Relaxed structures: P41212 SiO2(001) on P4/mbm KAlF4(001)

1 cell of SiO2(001) on 1 of KAlF4(001), with [010] along [100]; the film is strained by +0.6% and +0.6% in the plane and −0.6% along its normal. The learned potential PET-MAD placed the film on the substrate, for up to three pairs of terminations. DFT then relaxed up to 6 Å on each side of the interface, with the rest of the substrate held and the rest of the film rigid, and the same atoms of each slab alone.

The interface (6 Al, 24 F, 6 K, 22 O and 11 Si atoms), relaxed in r2SCAN+rVV10:
69
Lattice="4.9816 0 0 0 4.9816 0 0 0 50.4" pbc="T T F"
K 4.971 2.484 7.261
F 2.482 2.501 7.916
F 4.96 4.974 7.916
Al 4.971 0 9.688
F 1.517 0.964 9.685
F 4.023 1.542 9.686
Al 2.48 2.493 9.688
F 0.935 3.437 9.689
F 3.441 4.021 9.708
F 4.978 0.007 11.459
F 2.476 2.484 11.459
K 2.491 0 12.77
K 0 2.491 12.77
F 0 0 14.064
F 2.491 2.491 14.064
Al 0 0 15.832
F 1.546 0.945 15.832
F 4.037 1.546 15.832
Al 2.491 2.491 15.832
F 0.945 3.436 15.832
F 3.436 4.037 15.832
F 0 0 17.6
F 2.491 2.491 17.6
K 2.491 0 18.894
K 0 2.491 18.894
F 2.836 2.514 20.227
F 4.617 4.969 20.258
F 1.46 0.965 21.59
F 0.984 3.393 21.61
Al 2.463 2.411 21.938
Al 0 4.892 21.972
F 3.852 1.334 22.31
F 3.469 3.843 22.32
F 0.564 4.849 23.596
F 1.798 2.361 23.83
K 3.325 4.931 24.741
O 4.293 2.435 24.915
Si 0.814 2.409 25.229
O 1.395 1.16 26.09
O 1.45 3.632 26.091
Si 1.059 4.88 27.011
O 4.486 4.832 27.464
O 1.996 4.913 28.331
Si 3.538 0.171 28.741
O 3.762 1.708 29.18
O 3.908 4.2 29.989
Si 4.107 2.662 30.435
O 0.66 2.448 30.881
O 3.151 2.325 31.692
Si 1.615 2.114 32.138
O 1.405 0.579 32.584
O 1.275 3.07 33.394
Si 1.07 4.606 33.842
O 4.517 4.823 34.288
O 2.026 4.944 35.098
Si 3.562 0.172 35.546
O 3.77 1.707 35.993
O 3.904 4.198 36.801
Si 4.107 2.662 37.25
O 0.66 2.448 37.696
O 3.154 2.348 38.516
Si 1.616 2.132 38.957
O 1.42 0.608 39.436
O 1.26 3.098 40.198
Si 1.098 4.629 40.687
O 4.566 4.915 41.178
O 2.12 4.855 41.921
Si 3.558 4.205 42.22
O 3.906 3.056 43.133

The strained slab of P41212 SiO2(001) alone (22 O and 11 Si atoms), relaxed in r2SCAN+rVV10:
33
Lattice="4.9816 0 0 0 4.9816 0 0 0 32" pbc="T T F"
O 4.409 2.358 6.782
Si 0.638 2.682 7.624
O 1.342 4.099 7.898
O 1.357 1.657 8.64
Si 1.116 0.137 9.129
O 4.596 4.857 9.66
O 2.1 4.849 10.377
Si 3.596 0.164 10.89
O 3.757 1.703 11.351
O 3.91 4.195 12.156
Si 4.105 2.659 12.605
O 0.659 2.445 13.052
O 3.149 2.322 13.862
Si 1.613 2.11 14.308
O 1.403 0.575 14.754
O 1.273 3.066 15.564
Si 1.068 4.602 16.012
O 4.515 4.819 16.458
O 2.024 4.94 17.268
Si 3.56 0.168 17.716
O 3.768 1.704 18.164
O 3.902 4.195 18.971
Si 4.105 2.659 19.42
O 0.659 2.445 19.866
O 3.152 2.345 20.686
Si 1.614 2.129 21.127
O 1.418 0.604 21.606
O 1.258 3.094 22.368
Si 1.096 4.625 22.857
O 4.564 4.911 23.348
O 2.119 4.851 24.091
Si 3.556 4.202 24.39
O 3.904 3.052 25.303

The interface (6 Al, 24 F, 6 K, 22 O and 11 Si atoms), relaxed in r2SCAN+rVV10:
69
Lattice="4.9816 0 0 0 4.9816 0 0 0 50.4" pbc="T T F"
K 4.971 2.484 7.377
F 2.482 2.501 8.031
F 4.96 4.974 8.031
Al 4.971 0 9.804
F 1.517 0.964 9.801
F 4.023 1.542 9.802
Al 2.48 2.493 9.804
F 0.935 3.437 9.804
F 3.441 4.021 9.823
F 4.978 0.007 11.575
F 2.476 2.484 11.575
K 2.491 0 12.885
K 0 2.491 12.885
F 0 0 14.179
F 2.491 2.491 14.179
Al 0 0 15.947
F 1.546 0.945 15.947
F 4.037 1.546 15.947
Al 2.491 2.491 15.947
F 0.945 3.436 15.947
F 3.436 4.037 15.947
F 0 0 17.716
F 2.491 2.491 17.716
K 2.491 0 19.009
K 0 2.491 19.009
F 2.133 2.473 20.35
F 0.366 0.024 20.372
F 3.999 1.608 21.722
F 3.516 4.028 21.69
Al 4.976 0.105 22.082
Al 2.517 2.581 22.059
F 1.517 1.145 22.444
F 1.124 3.656 22.436
F 4.394 0.143 23.693
F 3.198 2.658 23.974
K 1.599 4.957 24.852
O 0.693 2.427 25.043
Si 4.185 2.602 25.375
O 3.808 3.987 26.133
O 3.444 1.508 26.319
Si 3.48 0.159 27.18
O 1.971 4.918 27.729
O 4.464 0.183 28.453
Si 1.006 0.349 28.95
O 1.234 1.884 29.392
O 1.288 4.378 30.223
Si 1.538 2.843 30.654
O 3.073 2.629 31.101
O 0.582 2.506 31.911
Si 4.028 2.295 32.357
O 3.817 0.759 32.803
O 3.687 3.251 33.613
Si 3.482 4.787 34.061
O 1.948 0.022 34.507
O 4.438 0.143 35.317
Si 0.992 0.353 35.765
O 1.201 1.888 36.213
O 1.335 4.379 37.02
Si 1.538 2.843 37.469
O 3.073 2.629 37.916
O 0.587 2.502 38.731
Si 4.027 2.297 39.17
O 3.816 0.759 39.615
O 3.709 3.25 40.434
Si 3.507 4.781 40.883
O 1.968 4.963 41.345
O 4.498 0.206 42.096
Si 0.978 0.842 42.269
O 1.33 2.106 43.019

The strained slab of P41212 SiO2(001) alone (22 O and 11 Si atoms), relaxed in r2SCAN+rVV10:
33
Lattice="4.9816 0 0 0 4.9816 0 0 0 32" pbc="T T F"
O 0.846 2.462 7.125
Si 4.53 2.851 7.797
O 3.916 4.322 7.945
O 3.601 1.871 8.668
Si 3.479 0.331 9.142
O 1.974 0.028 9.625
O 4.459 0.088 10.415
Si 1.002 0.348 10.873
O 1.19 1.891 11.319
O 1.336 4.381 12.134
Si 1.54 2.843 12.576
O 3.075 2.629 13.023
O 0.584 2.506 13.833
Si 4.03 2.295 14.279
O 3.82 0.759 14.725
O 3.689 3.251 15.535
Si 3.485 4.787 15.983
O 1.95 0.022 16.429
O 4.44 0.143 17.239
Si 0.995 0.353 17.687
O 1.203 1.888 18.134
O 1.337 4.379 18.942
Si 1.54 2.843 19.391
O 3.075 2.629 19.837
O 0.589 2.502 20.653
Si 4.03 2.297 21.092
O 3.818 0.759 21.537
O 3.711 3.249 22.356
Si 3.509 4.781 22.805
O 1.97 4.962 23.267
O 4.5 0.205 24.018
Si 0.98 0.842 24.191
O 1.332 2.106 24.941
